Relaxed surfaces of GaHf6N3 (P21/m)

Miller indices refer to the conventional cell with roughly a = 10.1 Å, b = 3.2 Å, c = 10.1 Å, beta = 108.6°. A slab's termination, or an adsorbate's site, needn't be the most stable one. Unless it was free, the lattice is the bulk crystal's, which may come from another functional.

A (20-1) slab (4 Ga, 24 Hf and 12 N atoms), relaxed in r2SCAN:
40
Lattice="3.1986 0 0 0 19.3905 0 0 0 23.438" pbc="T T F"
Ga 2.399 3.525 7.559
Hf 0.8 11.946 7.558
Hf 2.399 14.763 7.912
Hf 0.8 1.21 8.218
N 2.399 19.119 8.17
N 2.399 7.223 8.345
Hf 0.8 8.771 8.27
Hf 0.8 17.549 8.441
Hf 0.8 5.736 8.494
N 2.399 12.681 8.81
N 0.8 15.429 9.258
Hf 2.399 10.705 9.94
Hf 0.8 13.396 10.181
Hf 2.399 3.008 10.33
N 0.8 1.492 10.366
N 0.8 9.191 10.462
Hf 2.399 19.223 10.558
Hf 2.399 7.664 10.77
Hf 2.399 16.031 10.786
Ga 0.8 5.308 11.167
Ga 2.399 12.223 12.271
Hf 0.8 1.5 12.652
Hf 0.8 9.867 12.668
Hf 0.8 17.698 12.88
N 2.399 8.34 12.976
Hf 0.8 14.523 13.108
N 2.399 16.039 13.072
Hf 2.399 4.135 13.257
Hf 0.8 6.826 13.498
N 2.399 2.102 14.18
N 0.8 4.85 14.628
Hf 2.399 11.795 14.944
Hf 2.399 19.372 14.997
N 0.8 10.308 15.093
Hf 2.399 8.76 15.168
Hf 2.399 16.321 15.22
N 0.8 17.802 15.268
Hf 0.8 2.768 15.526
Hf 2.399 5.585 15.88
Ga 0.8 14.006 15.879

A (20-1) slab with H added as an adsorbate (8 Ga, 1 H, 48 Hf and 24 N atoms), relaxed in r2SCAN with the first 40 atoms held:
81
Lattice="6.3972 0 0 0 19.3905 0 0 0 23.438" pbc="T T F"
Ga 2.399 3.525 6.309
Ga 5.598 3.525 6.309
Hf 0.8 11.946 6.308
Hf 3.998 11.946 6.308
Hf 2.399 14.763 6.662
Hf 5.598 14.763 6.662
N 2.399 19.119 6.92
N 5.598 19.119 6.92
Hf 0.8 1.21 6.968
Hf 3.998 1.21 6.968
Hf 0.8 8.771 7.02
Hf 3.998 8.771 7.02
N 2.399 7.223 7.095
N 5.598 7.223 7.095
Hf 0.8 5.736 7.244
Hf 3.998 5.736 7.244
Hf 0.8 17.549 7.191
Hf 3.998 17.549 7.191
N 2.399 12.681 7.56
N 5.598 12.681 7.56
N 0.8 15.429 8.008
N 3.998 15.429 8.008
Hf 2.399 10.705 8.69
Hf 5.598 10.705 8.69
Hf 0.8 13.396 8.931
Hf 3.998 13.396 8.931
N 0.8 1.492 9.116
N 3.998 1.492 9.116
Hf 2.399 3.008 9.08
Hf 5.598 3.008 9.08
N 0.8 9.191 9.212
N 3.998 9.191 9.212
Hf 2.399 19.223 9.308
Hf 5.598 19.223 9.308
Hf 2.399 7.664 9.52
Hf 5.598 7.664 9.52
Hf 2.399 16.031 9.536
Hf 5.598 16.031 9.536
Ga 0.8 5.308 9.917
Ga 3.998 5.308 9.917
Ga 2.398 12.227 11.022
Ga 5.598 12.226 11.022
Hf 0.8 1.487 11.402
Hf 3.998 1.48 11.422
Hf 0.8 9.871 11.415
Hf 3.998 9.871 11.416
Hf 3.998 17.689 11.623
N 2.399 8.344 11.721
N 5.597 8.344 11.721
Hf 0.8 17.722 11.658
N 2.393 16.055 11.828
N 5.603 16.055 11.827
Hf 0.799 14.526 11.856
Hf 3.998 14.523 11.857
Hf 2.396 4.129 12.005
Hf 5.601 4.129 12.005
Hf 0.8 6.827 12.247
Hf 3.998 6.823 12.247
N 2.394 2.086 12.954
N 5.603 2.086 12.954
N 0.8 4.88 13.374
N 3.998 4.857 13.373
Hf 2.399 11.794 13.698
Hf 5.598 11.794 13.698
N 0.8 10.309 13.848
N 3.998 10.311 13.842
Hf 2.402 19.38 13.802
Hf 5.594 19.38 13.801
Hf 2.399 8.764 13.909
Hf 5.597 8.764 13.909
Hf 2.402 16.32 13.969
Hf 5.594 16.319 13.969
N 0.799 17.771 14.039
N 3.998 17.81 14.005
Hf 0.8 2.8 14.269
Hf 3.998 2.799 14.278
Hf 2.399 5.592 14.625
Hf 5.598 5.591 14.625
Ga 0.799 13.999 14.623
Ga 3.999 14.006 14.634
H 0.798 0.872 14.856

A (20-1) slab with H added as an adsorbate (8 Ga, 1 H, 48 Hf and 24 N atoms), relaxed in r2SCAN with the first 40 atoms held:
81
Lattice="6.3972 0 0 0 19.3905 0 0 0 23.438" pbc="T T F"
Ga 2.399 3.525 6.309
Ga 5.598 3.525 6.309
Hf 0.8 11.946 6.308
Hf 3.998 11.946 6.308
Hf 2.399 14.763 6.662
Hf 5.598 14.763 6.662
N 2.399 19.119 6.92
N 5.598 19.119 6.92
Hf 0.8 1.21 6.968
Hf 3.998 1.21 6.968
Hf 0.8 8.771 7.02
Hf 3.998 8.771 7.02
N 2.399 7.223 7.095
N 5.598 7.223 7.095
Hf 0.8 5.736 7.244
Hf 3.998 5.736 7.244
Hf 0.8 17.549 7.191
Hf 3.998 17.549 7.191
N 2.399 12.681 7.56
N 5.598 12.681 7.56
N 0.8 15.429 8.008
N 3.998 15.429 8.008
Hf 2.399 10.705 8.69
Hf 5.598 10.705 8.69
Hf 0.8 13.396 8.931
Hf 3.998 13.396 8.931
N 0.8 1.492 9.116
N 3.998 1.492 9.116
Hf 2.399 3.008 9.08
Hf 5.598 3.008 9.08
N 0.8 9.191 9.212
N 3.998 9.191 9.212
Hf 2.399 19.223 9.308
Hf 5.598 19.223 9.308
Hf 2.399 7.664 9.52
Hf 5.598 7.664 9.52
Hf 2.399 16.031 9.536
Hf 5.598 16.031 9.536
Ga 0.8 5.308 9.917
Ga 3.998 5.308 9.917
Ga 2.399 12.228 11.017
Ga 5.598 12.228 11.018
Hf 0.799 1.497 11.406
Hf 3.999 1.497 11.406
Hf 0.799 9.874 11.411
Hf 3.999 9.874 11.411
Hf 0.803 17.7 11.636
Hf 3.995 17.7 11.636
N 2.399 8.344 11.715
N 5.598 8.339 11.719
N 2.399 16.039 11.823
N 5.598 16.046 11.823
Hf 0.8 14.525 11.86
Hf 3.998 14.525 11.86
Hf 2.399 4.134 11.994
Hf 5.598 4.128 12.006
Hf 0.804 6.818 12.26
Hf 3.994 6.818 12.26
N 2.399 2.102 12.945
N 5.598 2.069 12.917
N 0.807 4.836 13.395
N 3.99 4.836 13.395
Hf 2.399 11.812 13.692
Hf 5.598 11.798 13.694
N 0.797 10.323 13.843
N 4.001 10.323 13.843
Hf 2.399 19.368 13.756
Hf 5.598 19.374 13.752
Hf 2.399 8.791 13.893
Hf 5.598 8.764 13.904
Hf 2.399 16.321 13.971
Hf 5.598 16.33 13.972
N 0.802 17.804 14.028
N 3.996 17.804 14.028
Hf 0.788 2.768 14.265
Hf 4.01 2.768 14.265
Hf 2.399 5.624 14.618
Hf 5.598 5.588 14.63
Ga 0.778 14.01 14.636
Ga 4.02 14.01 14.636
H 2.399 3.609 15.318

A (20-1) slab with H added as an adsorbate (8 Ga, 1 H, 48 Hf and 24 N atoms), relaxed in r2SCAN with the first 40 atoms held:
81
Lattice="6.3972 0 0 0 19.3905 0 0 0 23.438" pbc="T T F"
Ga 2.399 3.525 6.309
Ga 5.598 3.525 6.309
Hf 0.8 11.946 6.308
Hf 3.998 11.946 6.308
Hf 2.399 14.763 6.662
Hf 5.598 14.763 6.662
N 2.399 19.119 6.92
N 5.598 19.119 6.92
Hf 0.8 1.21 6.968
Hf 3.998 1.21 6.968
Hf 0.8 8.771 7.02
Hf 3.998 8.771 7.02
N 2.399 7.223 7.095
N 5.598 7.223 7.095
Hf 0.8 5.736 7.244
Hf 3.998 5.736 7.244
Hf 0.8 17.549 7.191
Hf 3.998 17.549 7.191
N 2.399 12.681 7.56
N 5.598 12.681 7.56
N 0.8 15.429 8.008
N 3.998 15.429 8.008
Hf 2.399 10.705 8.69
Hf 5.598 10.705 8.69
Hf 0.8 13.396 8.931
Hf 3.998 13.396 8.931
N 0.8 1.492 9.116
N 3.998 1.492 9.116
Hf 2.399 3.008 9.08
Hf 5.598 3.008 9.08
N 0.8 9.191 9.212
N 3.998 9.191 9.212
Hf 2.399 19.223 9.308
Hf 5.598 19.223 9.308
Hf 2.399 7.664 9.52
Hf 5.598 7.664 9.52
Hf 2.399 16.031 9.536
Hf 5.598 16.031 9.536
Ga 0.8 5.308 9.917
Ga 3.998 5.308 9.917
Ga 2.403 12.225 11.017
Ga 5.594 12.225 11.017
Hf 0.8 1.496 11.392
Hf 3.998 1.5 11.401
Hf 0.8 9.872 11.407
Hf 3.998 9.864 11.396
Hf 0.8 17.695 11.633
Hf 3.998 17.696 11.633
N 2.395 8.335 11.718
N 5.602 8.335 11.718
N 2.398 16.043 11.823
N 5.598 16.043 11.823
Hf 0.8 14.521 11.859
Hf 3.998 14.524 11.859
Hf 2.398 4.137 12.011
Hf 5.599 4.137 12.011
Hf 0.8 6.82 12.281
Hf 3.998 6.809 12.273
N 2.4 2.102 12.931
N 5.596 2.102 12.931
N 0.8 4.832 13.397
N 3.998 4.833 13.379
Hf 2.398 11.81 13.691
Hf 5.598 11.81 13.691
Hf 2.397 19.369 13.747
Hf 5.599 19.369 13.747
N 0.8 10.327 13.826
N 3.998 10.329 13.838
Hf 2.403 8.779 13.882
Hf 5.593 8.779 13.882
Hf 2.399 16.323 13.971
Hf 5.597 16.323 13.971
N 0.8 17.803 14.02
N 3.998 17.804 14.024
Hf 0.8 2.72 14.268
Hf 3.998 2.792 14.281
Ga 0.8 14.011 14.636
Ga 3.998 14.012 14.635
Hf 2.365 5.58 14.669
Hf 5.631 5.58 14.669
H 0.8 5.596 15.937

A (20-1) slab with N added as an adsorbate (8 Ga, 48 Hf and 25 N atoms), relaxed in r2SCAN with the first 40 atoms held:
81
Lattice="6.3972 0 0 0 19.3905 0 0 0 23.438" pbc="T T F"
Ga 2.399 3.525 6.309
Ga 5.598 3.525 6.309
Hf 0.8 11.946 6.308
Hf 3.998 11.946 6.308
Hf 2.399 14.763 6.662
Hf 5.598 14.763 6.662
N 2.399 19.119 6.92
N 5.598 19.119 6.92
Hf 0.8 1.21 6.968
Hf 3.998 1.21 6.968
Hf 0.8 8.771 7.02
Hf 3.998 8.771 7.02
N 2.399 7.223 7.095
N 5.598 7.223 7.095
Hf 0.8 5.736 7.244
Hf 3.998 5.736 7.244
Hf 0.8 17.549 7.191
Hf 3.998 17.549 7.191
N 2.399 12.681 7.56
N 5.598 12.681 7.56
N 0.8 15.429 8.008
N 3.998 15.429 8.008
Hf 2.399 10.705 8.69
Hf 5.598 10.705 8.69
Hf 0.8 13.396 8.931
Hf 3.998 13.396 8.931
N 0.8 1.492 9.116
N 3.998 1.492 9.116
Hf 2.399 3.008 9.08
Hf 5.598 3.008 9.08
N 0.8 9.191 9.212
N 3.998 9.191 9.212
Hf 2.399 19.223 9.308
Hf 5.598 19.223 9.308
Hf 2.399 7.664 9.52
Hf 5.598 7.664 9.52
Hf 2.399 16.031 9.536
Hf 5.598 16.031 9.536
Ga 0.8 5.308 9.917
Ga 3.998 5.308 9.917
Ga 2.388 12.234 11.019
Ga 5.608 12.234 11.019
Hf 0.8 1.505 11.408
Hf 3.998 1.505 11.403
Hf 0.8 9.884 11.407
Hf 3.998 9.899 11.4
Hf 0.8 17.704 11.637
Hf 3.998 17.702 11.638
N 2.409 8.367 11.759
N 5.588 8.367 11.759
N 2.4 16.049 11.823
N 5.597 16.049 11.823
Hf 0.8 14.532 11.861
Hf 3.998 14.529 11.862
Hf 2.392 4.135 11.996
Hf 5.605 4.135 11.996
Hf 0.8 6.83 12.235
Hf 3.998 6.83 12.227
N 2.397 2.109 12.938
N 5.6 2.109 12.938
N 3.998 4.815 13.359
N 0.8 4.863 13.388
Hf 2.393 11.815 13.692
Hf 5.604 11.815 13.692
N 0.8 10.32 13.848
N 3.998 10.336 13.797
Hf 2.399 19.381 13.752
Hf 5.598 19.381 13.752
Hf 2.44 8.765 13.93
Hf 5.557 8.765 13.93
Hf 2.399 16.333 13.972
Hf 5.598 16.333 13.972
N 0.8 17.813 14.027
N 3.998 17.814 14.027
Hf 0.8 2.809 14.289
Hf 3.998 2.778 14.282
Hf 2.436 5.681 14.574
Hf 5.561 5.681 14.574
N 3.998 7.313 14.597
Ga 0.799 14.017 14.635
Ga 3.999 14.012 14.632
